Relaxed surfaces of NaPd3S4 (Pm-3n)

Miller indices refer to the conventional cell with roughly a = 6.6 Å. A slab's termination, or an adsorbate's site, needn't be the most stable one. Unless it was free, the lattice is the bulk crystal's, which may come from another functional.

A (110) slab (6 Na, 18 Pd and 24 S atoms), relaxed in r2SCAN with the first 18 atoms held:
48
Lattice="6.6221 0 0 0 9.365 0 0 0 28.8676" pbc="T T F"
Pd 3.311 1.171 12.093
Pd 0 3.512 12.093
S 1.656 0 13.263
S 4.967 0 13.263
S 1.656 4.683 13.263
S 4.967 4.683 13.263
Pd 1.656 7.024 13.263
Pd 4.967 7.024 13.263
Pd 0 1.171 14.434
Pd 3.311 3.512 14.434
Na 3.311 0 15.604
S 1.656 2.341 15.604
S 4.967 2.341 15.604
Na 0 4.683 15.604
S 1.656 7.024 15.604
S 4.967 7.024 15.604
Pd 3.311 5.853 16.775
Pd 0 8.194 16.775
S 1.028 4.268 8.142
S 5.594 4.268 8.142
S 1.699 9.215 8.459
S 4.923 9.215 8.459
Pd 1.427 2.072 8.697
Pd 5.195 2.072 8.697
Pd 0 8.136 9.529
Pd 3.311 8.113 9.663
Pd 0 5.468 9.874
S 1.793 2.542 10.933
S 4.829 2.542 10.933
Na 3.311 4.814 10.936
S 1.59 6.962 10.866
S 5.032 6.962 10.866
Na 0 0.603 11.324
Pd 1.432 2.45 17.942
Pd 5.191 2.45 17.942
S 1.628 0.033 17.972
S 4.994 0.033 17.972
S 1.667 4.755 18.013
S 4.955 4.755 18.013
Pd 0 6.029 19.007
Pd 3.311 7.992 18.961
Pd 3.311 1.235 19.621
S 1.582 2.5 20.297
S 5.041 2.5 20.297
S 1.639 7.068 20.28
S 4.983 7.068 20.28
Na 0 0.044 20.404
Na 3.311 4.787 20.47

A (110) slab (6 Na, 18 Pd and 24 S atoms), relaxed in r2SCAN with the first 16 atoms held:
48
Lattice="6.6221 0 0 0 9.365 0 0 0 27.6969" pbc="T T F"
S 1.656 0 12.093
S 4.967 0 12.093
Pd 1.656 2.341 12.093
Pd 4.967 2.341 12.093
S 1.656 4.683 12.093
S 4.967 4.683 12.093
Pd 0 5.853 13.263
Pd 3.311 8.194 13.263
Na 0 0 14.434
S 1.656 2.341 14.434
S 4.967 2.341 14.434
Na 3.311 4.683 14.434
S 1.656 7.024 14.434
S 4.967 7.024 14.434
Pd 3.311 1.171 15.604
Pd 0 3.512 15.604
S 2.279 4.87 7.005
S 4.343 4.87 7.005
S 1.032 9.178 7.005
S 5.59 9.178 7.005
Pd 1.656 7.024 7.441
Pd 4.967 7.024 7.441
Pd 0 1.205 8.601
Pd 3.311 3.478 8.601
S 1.656 2.341 9.742
S 4.967 2.341 9.742
S 1.656 7.024 9.748
S 4.967 7.024 9.748
Na 3.311 0.008 9.801
Na 0 4.675 9.801
Pd 3.311 5.832 10.871
Pd 0 8.215 10.871
S 1.648 0.014 16.761
S 4.974 0.014 16.761
S 1.663 4.668 16.761
S 4.96 4.668 16.761
Pd 1.656 7.024 16.787
Pd 4.967 7.024 16.787
Pd 0 1.251 17.939
Pd 3.311 3.431 17.939
Na 3.311 0.089 19.099
Na 0 4.593 19.099
S 1.656 7.024 19.123
S 4.967 7.024 19.123
S 1.656 2.341 19.225
S 4.967 2.341 19.225
Pd 3.311 5.582 19.614
Pd 0 8.466 19.614

A (100) slab (8 Na, 24 Pd and 32 S atoms), relaxed in r2SCAN:
64
Lattice="6.6221 0 0 0 13.2442 0 0 0 28.0642" pbc="T T F"
Na 3.311 3.244 7.546
Pd 0 9.71 8.677
S 1.611 11.614 8.726
S 5.011 11.614 8.726
Pd 0 0.048 8.884
S 1.954 8.503 8.938
S 4.668 8.503 8.938
S 1.704 1.618 9.128
S 4.918 1.618 9.128
S 1.707 4.905 9.059
S 4.915 4.905 9.059
Pd 3.311 6.551 9.299
Pd 3.311 13.209 9.398
Na 0 6.655 10.482
Pd 1.908 10.126 10.635
Pd 4.715 10.126 10.635
Pd 1.652 3.334 10.785
Pd 4.971 3.334 10.785
Na 0 0.417 11.433
S 1.635 8.334 12.136
S 4.987 8.334 12.136
Pd 3.311 6.706 12.276
S 1.648 11.762 12.318
S 4.974 11.762 12.318
S 1.625 5.065 12.363
S 4.997 5.065 12.363
Pd 3.311 0.161 12.485
S 1.752 1.932 12.67
S 4.87 1.932 12.67
Pd 0 8.485 13.834
Na 3.311 10.149 13.809
Pd 0 11.653 14.013
Pd 0 5.031 14.051
Pd 0 1.863 14.23
Na 3.311 3.527 14.255
S 1.752 8.554 15.395
S 4.87 8.554 15.395
Pd 3.311 6.783 15.579
S 1.648 5.139 15.746
S 4.974 5.139 15.746
S 1.625 11.687 15.702
S 4.997 11.687 15.702
Pd 3.311 0.084 15.788
S 1.635 1.712 15.928
S 4.987 1.712 15.928
Na 0 7.039 16.631
Pd 1.652 9.956 17.28
Pd 4.971 9.956 17.28
Pd 1.908 3.504 17.429
Pd 4.715 3.504 17.429
Na 0 0.032 17.583
Pd 3.311 6.587 18.666
Pd 3.311 13.173 18.765
S 1.704 8.24 18.937
S 4.918 8.24 18.937
S 1.707 11.527 19.005
S 4.915 11.527 19.005
S 1.954 1.881 19.127
S 4.668 1.881 19.127
Pd 0 6.67 19.18
S 1.611 4.992 19.338
S 5.011 4.992 19.338
Pd 0 3.087 19.387
Na 3.311 9.867 20.518

A (211) slab (8 Na, 24 Pd and 32 S atoms), relaxed in r2SCAN with the first 24 atoms held:
64
Lattice="9.365 0 0 0 11.4698 0 0 0 25.6338" pbc="T T F"
Na 0 1.912 11.465
S 0 4.779 11.465
Pd 2.341 4.779 11.465
S 4.683 4.779 11.465
Na 0 7.647 11.465
S 0 10.514 11.465
S 4.683 10.514 11.465
Pd 7.024 10.514 11.465
Pd 3.512 0.956 12.141
Pd 5.853 6.691 12.141
S 2.341 2.867 12.817
S 7.024 2.867 12.817
S 2.341 8.602 12.817
S 7.024 8.602 12.817
Pd 8.194 4.779 13.493
Pd 1.171 10.514 13.493
S 0 0.956 14.169
S 4.683 0.956 14.169
Pd 7.024 0.956 14.169
Na 4.683 3.823 14.169
S 0 6.691 14.169
Pd 2.341 6.691 14.169
S 4.683 6.691 14.169
Na 4.683 9.558 14.169
S 1.394 4.315 7.65
S 3.088 9.756 7.831
S 9.028 3.285 8.141
Na 4.598 5.67 8.482
Pd 0.798 6.4 8.539
S 4.865 2.995 8.593
Na 4.876 0.239 8.674
S 9.325 8.529 8.653
S 4.588 8.59 8.72
Pd 2.56 2.631 8.808
Pd 0.232 1.265 8.998
Pd 7.101 8.775 9.149
Pd 8.082 4.87 9.497
Pd 1.41 10.147 9.551
S 7.207 0.894 9.91
S 2.539 6.562 10.035
S 6.737 6.657 9.988
S 2.389 0.766 10.074
Pd 5.952 2.887 10.665
Pd 3.478 8.571 10.797
Pd 8.16 8.634 14.837
Pd 1.269 2.848 14.969
S 7.071 4.969 15.56
S 2.054 10.548 15.646
S 7.222 10.643 15.599
S 2.525 4.841 15.724
Pd 3.4 0.865 16.137
Pd 6.092 7.058 16.083
Pd 2.418 8.43 16.485
Pd 4.914 4.469 16.636
Pd 7.242 3.104 16.825
S 9.271 8.615 16.914
S 0.182 2.74 17.041
Na 0.193 5.496 16.96
S 4.642 8.675 16.981
Pd 5.481 10.805 17.095
Na 9.281 0.064 17.152
S 4.346 2.45 17.493
S 7.77 7.449 17.802
S 6.076 1.419 17.984

A (310) slab (10 Na, 30 Pd and 40 S atoms), relaxed in r2SCAN with the first 26 atoms held:
80
Lattice="6.6221 0 0 0 20.9409 0 0 0 25.2904" pbc="T T F"
Pd 3.311 1.571 11.075
Pd 0 17.276 11.075
S 1.656 0 11.598
S 4.967 0 11.598
Pd 1.656 5.235 11.598
Pd 4.967 5.235 11.598
S 1.656 10.47 11.598
S 4.967 10.47 11.598
Pd 3.311 8.9 12.122
Pd 0 14.135 12.122
Na 0 2.094 12.645
S 1.656 7.329 12.645
S 4.967 7.329 12.645
Na 3.311 12.565 12.645
S 1.656 17.8 12.645
S 4.967 17.8 12.645
Pd 0 10.994 13.169
Pd 3.311 16.229 13.169
S 1.656 4.188 13.692
S 4.967 4.188 13.692
S 1.656 14.659 13.692
S 4.967 14.659 13.692
Pd 1.656 19.894 13.692
Pd 4.967 19.894 13.692
Pd 3.311 2.618 14.216
Pd 0 7.853 14.216
S 4.886 2.067 7.247
S 1.184 1.158 7.287
Pd 3.421 0.454 7.868
S 2.295 9.955 8.196
S 4.37 9.96 8.184
Pd 6.538 18.317 8.248
S 1.368 20.204 8.156
Na 3.271 3.989 8.339
Na 0.054 14.905 8.434
S 4.891 19.866 8.625
Pd 6.505 2.269 8.919
Pd 3.344 8.077 9.129
Pd 0.036 5.035 9.296
S 4.741 6.214 9.445
S 5.037 16.852 9.42
S 1.618 16.953 9.378
S 1.927 6.233 9.464
Pd 1.959 11.679 9.655
Pd 4.687 11.684 9.652
Pd 3.298 15.268 10.025
Pd 6.593 20.609 10.037
S 1.616 3.091 10.406
S 1.586 13.774 10.42
S 5.036 13.786 10.405
S 4.93 3.143 10.458
Na 0.001 8.328 10.597
Na 3.276 18.815 10.608
Na 3.346 6.314 14.682
Na 6.621 16.801 14.693
S 1.692 1.045 14.832
S 5.006 1.097 14.885
S 1.587 11.343 14.885
S 5.036 11.355 14.87
Pd 0.029 4.52 15.254
Pd 3.324 9.861 15.265
Pd 1.935 13.445 15.638
Pd 4.663 13.45 15.635
S 1.881 18.915 15.845
S 4.695 18.897 15.827
S 5.004 8.176 15.912
S 1.585 8.277 15.87
Pd 6.586 20.094 15.994
Pd 3.278 17.052 16.161
Pd 0.117 1.919 16.371
S 1.731 5.263 16.665
Na 6.568 10.225 16.857
Na 3.351 0.199 16.952
Pd 0.084 6.812 17.042
S 5.254 4.925 17.135
S 2.252 15.169 17.106
S 4.327 15.174 17.095
Pd 3.201 3.734 17.422
S 1.736 2.121 18.043
S 5.438 3.03 18.003
